Relaxed structures: PbCdI4

In PbCdI4, one Cd atom in 6 was replaced by Al, In or Bi. All runs used one cell of 36 atoms, in which the atoms and the lattice relaxed.

PbCdI4 (C2/m), relaxed in r2SCAN+D3(BJ) (our DFT code):
{"group": "C2/m", "cell": {"a": 15.912, "b": 4.398, "c": 7.764, "beta": 118.25}, "sites": [["Cd", "2d", 0, 0.5, 0.5], ["I", "4i", 0.1249, 0, 0.7725], ["I", "4i", 0.1288, 0.5, 0.3167], ["Pb", "2a", 0, 0, 0]]}

PbCdI4 (C2/m), relaxed in rVV10 (our DFT code):
{"group": "C2/m", "cell": {"a": 15.721, "b": 4.455, "c": 7.822, "beta": 118.95}, "sites": [["Cd", "2d", 0, 0.5, 0.5], ["I", "4i", 0.1308, 0, 0.7793], ["I", "4i", 0.133, 0.5, 0.321], ["Pb", "2a", 0, 0, 0]]}

PbCdI4 (C2/m), relaxed in r2SCAN+rVV10 (our DFT code):
{"group": "C2/m", "cell": {"a": 15.848, "b": 4.383, "c": 7.739, "beta": 118.28}, "sites": [["Cd", "2d", 0, 0.5, 0.5], ["I", "4i", 0.1257, 0, 0.7734], ["I", "4i", 0.1297, 0.5, 0.3176], ["Pb", "2a", 0, 0, 0]]}

PbCdI4 (C2/m), relaxed in HSE06+D3(BJ) (our DFT code):
{"group": "C2/m", "cell": {"a": 15.422, "b": 4.335, "c": 7.652, "beta": 118.79}, "sites": [["Cd", "2d", 0, 0.5, 0.5], ["I", "4i", 0.1295, 0, 0.7772], ["I", "4i", 0.1332, 0.5, 0.3206], ["Pb", "2a", 0, 0, 0]]}

PbCdI4 (C2/m), relaxed in vdW-DF-cx (SIESTA):
{"group": "C2/m", "cell": {"a": 15.466, "b": 4.322, "c": 7.68, "beta": 118.55}, "sites": [["Cd", "2d", 0, 0.5, 0.5], ["I", "4i", 0.1307, 0, 0.7761], ["I", "4i", 0.1347, 0.5, 0.3245], ["Pb", "2a", 0, 0, 0]]}

Al substituting for Cd in PbCdI4 (C2/m), 1 in 6, relaxed in r2SCAN+D3(BJ) (our DFT code):
{"group": "C2/m", "cell": {"a": 16.072, "b": 13.158, "c": 15.507, "beta": 119.57}, "sites": [["Al", "2c", 0, 0, 0.5], ["Cd", "2a", 0, 0, 0], ["Cd", "4g", 0, 0.3331, 0], ["Cd", "4h", 0, 0.3328, 0.5], ["I", "4i", 0.1253, 0.5, 0.4884], ["I", "4i", 0.1253, 0.5, 0.9886], ["I", "4i", 0.1285, 0, 0.7174], ["I", "4i", 0.1299, 0, 0.2202], ["I", "8j", 0.125, 0.1666, 0.9875], ["I", "8j", 0.1253, 0.1627, 0.4898], ["I", "8j", 0.1286, 0.3328, 0.7196], ["I", "8j", 0.1293, 0.333, 0.2206], ["Pb", "4i", 0.0003, 0.5, 0.2499], ["Pb", "8j", 0.0008, 0.1656, 0.2514]]}

Al substituting for Cd in PbCdI4 (C2/m), 1 in 6, relaxed in rVV10 (our DFT code):
{"group": "C2/m", "cell": {"a": 15.888, "b": 13.338, "c": 15.628, "beta": 120.16}, "sites": [["Al", "2c", 0, 0, 0.5], ["Cd", "2a", 0, 0, 0], ["Cd", "4g", 0, 0.3332, 0], ["Cd", "4h", 0, 0.3332, 0.5], ["I", "4i", 0.1305, 0.5, 0.4898], ["I", "4i", 0.1317, 0.5, 0.9923], ["I", "4i", 0.1323, 0, 0.2227], ["I", "4i", 0.1347, 0, 0.7204], ["I", "8j", 0.1308, 0.1635, 0.4911], ["I", "8j", 0.1313, 0.1666, 0.9914], ["I", "8j", 0.1318, 0.333, 0.2231], ["I", "8j", 0.1343, 0.3329, 0.7214], ["Pb", "4i", 0.0021, 0.5, 0.7511], ["Pb", "8j", 0.0017, 0.1657, 0.7498]]}

Al substituting for Cd in PbCdI4 (C2/m), 1 in 6, relaxed in r2SCAN+rVV10 (our DFT code):
{"group": "C2/m", "cell": {"a": 16.012, "b": 13.116, "c": 15.462, "beta": 119.63}, "sites": [["Al", "2c", 0, 0, 0.5], ["Cd", "2a", 0, 0, 0], ["Cd", "4g", 0, 0.3331, 0], ["Cd", "4h", 0, 0.3328, 0.5], ["I", "4i", 0.1261, 0.5, 0.4889], ["I", "4i", 0.1262, 0.5, 0.989], ["I", "4i", 0.1293, 0, 0.7181], ["I", "4i", 0.1307, 0, 0.2205], ["I", "8j", 0.1258, 0.1666, 0.9879], ["I", "8j", 0.1262, 0.1629, 0.4903], ["I", "8j", 0.1295, 0.3328, 0.7201], ["I", "8j", 0.1302, 0.3331, 0.2209], ["Pb", "4i", 0.0002, 0.5, 0.2499], ["Pb", "8j", 0.0008, 0.1657, 0.2514]]}

Al substituting for Cd in PbCdI4 (C2/m), 1 in 6, relaxed in HSE06+D3(BJ) (our DFT code):
{"group": "C2/m", "cell": {"a": 15.599, "b": 12.96, "c": 15.289, "beta": 120.18}, "sites": [["Al", "2c", 0, 0, 0.5], ["Cd", "2a", 0, 0, 0], ["Cd", "4g", 0, 0.3331, 0], ["Cd", "4h", 0, 0.3325, 0.5], ["I", "4i", 0.1293, 0.5, 0.49], ["I", "4i", 0.1305, 0.5, 0.992], ["I", "4i", 0.1328, 0, 0.7183], ["I", "4i", 0.1336, 0, 0.223], ["I", "8j", 0.1292, 0.162, 0.4917], ["I", "8j", 0.1298, 0.1666, 0.9905], ["I", "8j", 0.1328, 0.3331, 0.2232], ["I", "8j", 0.1338, 0.3328, 0.722], ["Pb", "4i", 0.0012, 0.5, 0.7509], ["Pb", "8j", 0.0002, 0.1656, 0.7489]]}

Al substituting for Cd in PbCdI4 (C2/m), 1 in 6, relaxed in vdW-DF-cx (SIESTA):
{"group": "C2/m", "cell": {"a": 15.712, "b": 12.937, "c": 15.345, "beta": 120.27}, "sites": [["Al", "2c", 0, 0, 0.5], ["Cd", "2a", 0, 0, 0], ["Cd", "4g", 0, 0.3332, 0], ["Cd", "4h", 0, 0.3322, 0.5], ["I", "4i", 0.1305, 0.5, 0.492], ["I", "4i", 0.1313, 0.5, 0.9931], ["I", "4i", 0.135, 0, 0.2223], ["I", "4i", 0.136, 0, 0.7211], ["I", "8j", 0.1309, 0.1666, 0.9921], ["I", "8j", 0.1324, 0.1643, 0.4934], ["I", "8j", 0.1343, 0.333, 0.2225], ["I", "8j", 0.1351, 0.3329, 0.7218], ["Pb", "4i", 0.0007, 0.5, 0.7504], ["Pb", "8j", 0.0002, 0.1656, 0.7491]]}

In substituting for Cd in PbCdI4 (C2/m), 1 in 6, spin-polarized, relaxed in r2SCAN+D3(BJ) (our DFT code):
{"group": "C2/m", "cell": {"a": 16.069, "b": 13.245, "c": 15.532, "beta": 119.37}, "sites": [["Cd", "2a", 0, 0, 0], ["Cd", "4g", 0, 0.3335, 0], ["Cd", "4h", 0, 0.3344, 0.5], ["I", "4i", 0.1238, 0.5, 0.9858], ["I", "4i", 0.1257, 0.5, 0.4895], ["I", "4i", 0.1298, 0, 0.2189], ["I", "4i", 0.1329, 0, 0.7302], ["I", "8j", 0.1242, 0.1669, 0.9867], ["I", "8j", 0.1272, 0.3333, 0.72], ["I", "8j", 0.1297, 0.1722, 0.4892], ["I", "8j", 0.1297, 0.3334, 0.2188], ["In", "2c", 0, 0, 0.5], ["Pb", "4i", 0.0022, 0.5, 0.251], ["Pb", "8j", 0.0016, 0.1666, 0.2502]]}

In substituting for Cd in PbCdI4 (C2/m), 1 in 6, spin-polarized, relaxed in rVV10 (our DFT code):
{"group": "C2/m", "cell": {"a": 15.887, "b": 13.412, "c": 15.652, "beta": 119.96}, "sites": [["Cd", "2a", 0, 0, 0], ["Cd", "4g", 0, 0.3335, 0], ["Cd", "4h", 0, 0.3344, 0.5], ["I", "4i", 0.1291, 0.5, 0.9878], ["I", "4i", 0.1315, 0.5, 0.4922], ["I", "4i", 0.1337, 0, 0.2212], ["I", "4i", 0.1382, 0, 0.7341], ["I", "8j", 0.13, 0.1669, 0.9897], ["I", "8j", 0.1316, 0.3332, 0.7219], ["I", "8j", 0.1336, 0.3334, 0.2212], ["I", "8j", 0.1359, 0.1725, 0.4913], ["In", "2c", 0, 0, 0.5], ["Pb", "4i", 0.0022, 0.5, 0.2513], ["Pb", "8j", 0.001, 0.1665, 0.25]]}

In substituting for Cd in PbCdI4 (C2/m), 1 in 6, spin-polarized, relaxed in r2SCAN+rVV10 (our DFT code):
{"group": "C2/m", "cell": {"a": 16.002, "b": 13.197, "c": 15.479, "beta": 119.41}, "sites": [["Cd", "2a", 0, 0, 0], ["Cd", "4g", 0, 0.3335, 0], ["Cd", "4h", 0, 0.3343, 0.5], ["I", "4i", 0.1246, 0.5, 0.986], ["I", "4i", 0.1267, 0.5, 0.4902], ["I", "4i", 0.1309, 0, 0.2193], ["I", "4i", 0.1337, 0, 0.7307], ["I", "8j", 0.125, 0.1668, 0.987], ["I", "8j", 0.1279, 0.3333, 0.7204], ["I", "8j", 0.1308, 0.3333, 0.2192], ["I", "8j", 0.1308, 0.1721, 0.4898], ["In", "2c", 0, 0, 0.5], ["Pb", "4i", 0.0026, 0.5, 0.2513], ["Pb", "8j", 0.0019, 0.1666, 0.2504]]}

In substituting for Cd in PbCdI4 (C2/m), 1 in 6, spin-polarized, relaxed in vdW-DF-cx (SIESTA):
{"group": "C2/m", "cell": {"a": 15.697, "b": 13.027, "c": 15.348, "beta": 119.96}, "sites": [["Cd", "2a", 0, 0, 0], ["Cd", "4g", 0, 0.3333, 0], ["Cd", "4h", 0, 0.3342, 0.5], ["I", "4i", 0.1284, 0.5, 0.9882], ["I", "4i", 0.1321, 0.5, 0.4948], ["I", "4i", 0.1362, 0, 0.2209], ["I", "4i", 0.1401, 0, 0.735], ["I", "8j", 0.1297, 0.1667, 0.9902], ["I", "8j", 0.1322, 0.3335, 0.7221], ["I", "8j", 0.1361, 0.3328, 0.2207], ["I", "8j", 0.1375, 0.174, 0.4936], ["In", "2c", 0, 0, 0.5], ["Pb", "4i", 0.0043, 0.5, 0.2525], ["Pb", "8j", 0.0024, 0.1663, 0.2509]]}

Bi substituting for Cd in PbCdI4 (C2/m), 1 in 6, relaxed in r2SCAN+D3(BJ) (our DFT code):
{"group": "C2/m", "cell": {"a": 16.102, "b": 13.337, "c": 15.554, "beta": 119.75}, "sites": [["Bi", "2c", 0, 0, 0.5], ["Cd", "2a", 0, 0, 0], ["Cd", "4g", 0, 0.3337, 0], ["Cd", "4h", 0, 0.3365, 0.5], ["I", "4i", 0.1234, 0.5, 0.9853], ["I", "4i", 0.1264, 0.5, 0.4917], ["I", "4i", 0.1285, 0, 0.7285], ["I", "4i", 0.1316, 0, 0.2191], ["I", "8j", 0.1226, 0.1667, 0.9852], ["I", "8j", 0.1256, 0.333, 0.723], ["I", "8j", 0.1312, 0.3343, 0.218], ["I", "8j", 0.1342, 0.1818, 0.491], ["Pb", "4i", 0.0034, 0.5, 0.2521], ["Pb", "8j", 0.0071, 0.169, 0.2522]]}

Bi substituting for Cd in PbCdI4 (C2/m), 1 in 6, relaxed in rVV10 (our DFT code):
{"group": "C2/m", "cell": {"a": 15.977, "b": 13.438, "c": 15.693, "beta": 120.41}, "sites": [["Bi", "2c", 0, 0, 0.5], ["Cd", "2a", 0, 0, 0], ["Cd", "4g", 0, 0.3344, 0], ["Cd", "4h", 0, 0.3376, 0.5], ["I", "4i", 0.1302, 0.5, 0.9897], ["I", "4i", 0.1329, 0.5, 0.492], ["I", "4i", 0.1346, 0, 0.2233], ["I", "4i", 0.1354, 0, 0.7313], ["I", "8j", 0.1297, 0.1674, 0.9904], ["I", "8j", 0.1323, 0.3316, 0.7246], ["I", "8j", 0.1338, 0.3351, 0.2227], ["I", "8j", 0.1382, 0.1736, 0.4917], ["Pb", "4i", 0.0005, 0.5, 0.749], ["Pb", "8j", 0.0034, 0.1689, 0.2489]]}

Bi substituting for Cd in PbCdI4 (C2/m), 1 in 6, relaxed in r2SCAN+rVV10 (our DFT code):
{"group": "C2/m", "cell": {"a": 16.049, "b": 13.289, "c": 15.493, "beta": 119.75}, "sites": [["Bi", "2c", 0, 0, 0.5], ["Cd", "2a", 0, 0, 0], ["Cd", "4g", 0, 0.3337, 0], ["Cd", "4h", 0, 0.3362, 0.5], ["I", "4i", 0.1244, 0.5, 0.9862], ["I", "4i", 0.127, 0.5, 0.4918], ["I", "4i", 0.1304, 0, 0.7292], ["I", "4i", 0.1321, 0, 0.2198], ["I", "8j", 0.1236, 0.1667, 0.9861], ["I", "8j", 0.1269, 0.3329, 0.7232], ["I", "8j", 0.1314, 0.3342, 0.2187], ["I", "8j", 0.1351, 0.1815, 0.4912], ["Pb", "4i", 0.0028, 0.5, 0.2519], ["Pb", "8j", 0.0062, 0.1687, 0.252]]}

Bi substituting for Cd in PbCdI4 (C2/m), 1 in 6, relaxed in HSE06+D3(BJ) (our DFT code):
{"group": "C2/m", "cell": {"a": 15.635, "b": 13.073, "c": 15.329, "beta": 120.28}, "sites": [["Bi", "2c", 0, 0, 0.5], ["Cd", "2a", 0, 0, 0], ["Cd", "4g", 0, 0.3342, 0], ["Cd", "4h", 0, 0.3314, 0.5], ["I", "4i", 0.1287, 0.5, 0.988], ["I", "4i", 0.1292, 0.5, 0.4929], ["I", "4i", 0.1335, 0, 0.7312], ["I", "4i", 0.1371, 0, 0.2219], ["I", "8j", 0.1275, 0.1669, 0.988], ["I", "8j", 0.13, 0.3306, 0.723], ["I", "8j", 0.1347, 0.3354, 0.221], ["I", "8j", 0.1426, 0.1771, 0.4927], ["Pb", "4i", 0.0021, 0.5, 0.2527], ["Pb", "8j", 0.0074, 0.1678, 0.2525]]}

Bi substituting for Cd in PbCdI4 (C2/m), 1 in 6, relaxed in vdW-DF-cx (SIESTA):
{"group": "C2/m", "cell": {"a": 15.766, "b": 13.085, "c": 15.323, "beta": 120.2}, "sites": [["Bi", "2c", 0, 0, 0.5], ["Cd", "2a", 0, 0, 0], ["Cd", "4g", 0, 0.3333, 0], ["Cd", "4h", 0, 0.3343, 0.5], ["I", "4i", 0.1287, 0.5, 0.9898], ["I", "4i", 0.1315, 0.5, 0.4951], ["I", "4i", 0.1368, 0, 0.2218], ["I", "4i", 0.1399, 0, 0.734], ["I", "8j", 0.1286, 0.1667, 0.9899], ["I", "8j", 0.1322, 0.3324, 0.7238], ["I", "8j", 0.1352, 0.3333, 0.2213], ["I", "8j", 0.1424, 0.1816, 0.4947], ["Pb", "4i", 0.0028, 0.5, 0.2527], ["Pb", "8j", 0.0048, 0.167, 0.2526]]}
